Relaxed crystal structures

KBC4N4 (I41/a), relaxed in r2SCAN:
{"group": "I4_1/a", "origin": 2, "cell": {"a": 6.991, "c": 14.19}, "sites": [["K", "4a", 0, 0.25, 0.125], ["B", "4b", 0, 0.25, 0.625], ["C", "16f", 0.1075, 0.0974, 0.6883], ["N", "16f", 0.1869, 0.4845, 0.2671]]}

KCN (Imm2), relaxed in r2SCAN:
{"group": "Imm2", "cell": {"a": 4.194, "b": 6.11, "c": 5.3}, "sites": [["K", "2a", 0, 0, 0], ["C", "2b", 0, 0.5, 0.915], ["N", "2b", 0, 0.5, 0.1355]]}

CsFe(CN)3 (R3m), relaxed in r2SCAN:
{"group": "R3m", "cell": {"a": 7.041, "c": 8.72}, "sites": [["Cs", "3a", 0, 0, 0.5], ["Fe", "3a", 0, 0, -0.0058], ["C", "9b", -0.1243, 0.1243, 0.1172], ["N", "9b", -0.2026, 0.2026, 0.1947]]}

KFe(CN)3 (R3m), relaxed in r2SCAN:
{"group": "R3m", "cell": {"a": 6.952, "c": 8.818}, "sites": [["K", "3a", 0, 0, 0], ["Fe", "3a", 0, 0, 0.4358], ["C", "9b", 0.2092, 0.7908, 0.2253], ["N", "9b", 0.1311, 0.8689, 0.304]]}

NaFe(CN)3 (R3c), no spin, relaxed in r2SCAN:
{"group": "R3c", "cell": {"a": 6.411, "c": 18.33}, "sites": [["Na", "6a", 0, 0, 0.28], ["Fe", "6a", 0, 0, -0.0337], ["C", "18b", 0.205, 0.2454, 0.0264], ["N", "18b", 0.3103, 0.4064, 0.0668]]}

RbFe(CN)3 (R3m), relaxed in r2SCAN:
{"group": "R3m", "cell": {"a": 7.001, "c": 8.712}, "sites": [["Rb", "3a", 0, 0, 0.517], ["Fe", "3a", 0, 0, -0.0051], ["C", "9b", -0.1242, 0.1242, 0.1179], ["N", "9b", -0.2027, 0.2027, 0.1958]]}

Ni(CN)2 (Fmm2), relaxed in r2SCAN:
{"group": "Fmm2", "cell": {"a": 7.053, "b": 6.745, "c": 6.835}, "sites": [["Ni", "4a", 0, 0, 0], ["C", "8c", 0, 0.1844, 0.1906], ["N", "8c", 0, 0.3046, 0.3113]]}

RbCo(CN)2 (Amm2), relaxed in r2SCAN:
{"group": "Amm2", "cell": {"a": 4.268, "b": 6.781, "c": 6.91}, "sites": [["Rb", "2b", 0.5, 0, 0.5], ["Co", "2a", 0, 0, -0.0089], ["C", "4d", 0, 0.1829, 0.176], ["N", "4d", 0, 0.3046, 0.2983]]}

CsFe(CN)3 (R3m), relaxed in PBEsol:
{"group": "R3m", "cell": {"a": 6.951, "c": 8.649}, "sites": [["Cs", "3a", 0, 0, 0.505], ["Fe", "3a", 0, 0, -0.0039], ["C", "9b", -0.1232, 0.1232, 0.1195], ["N", "9b", -0.2028, 0.2028, 0.1986]]}
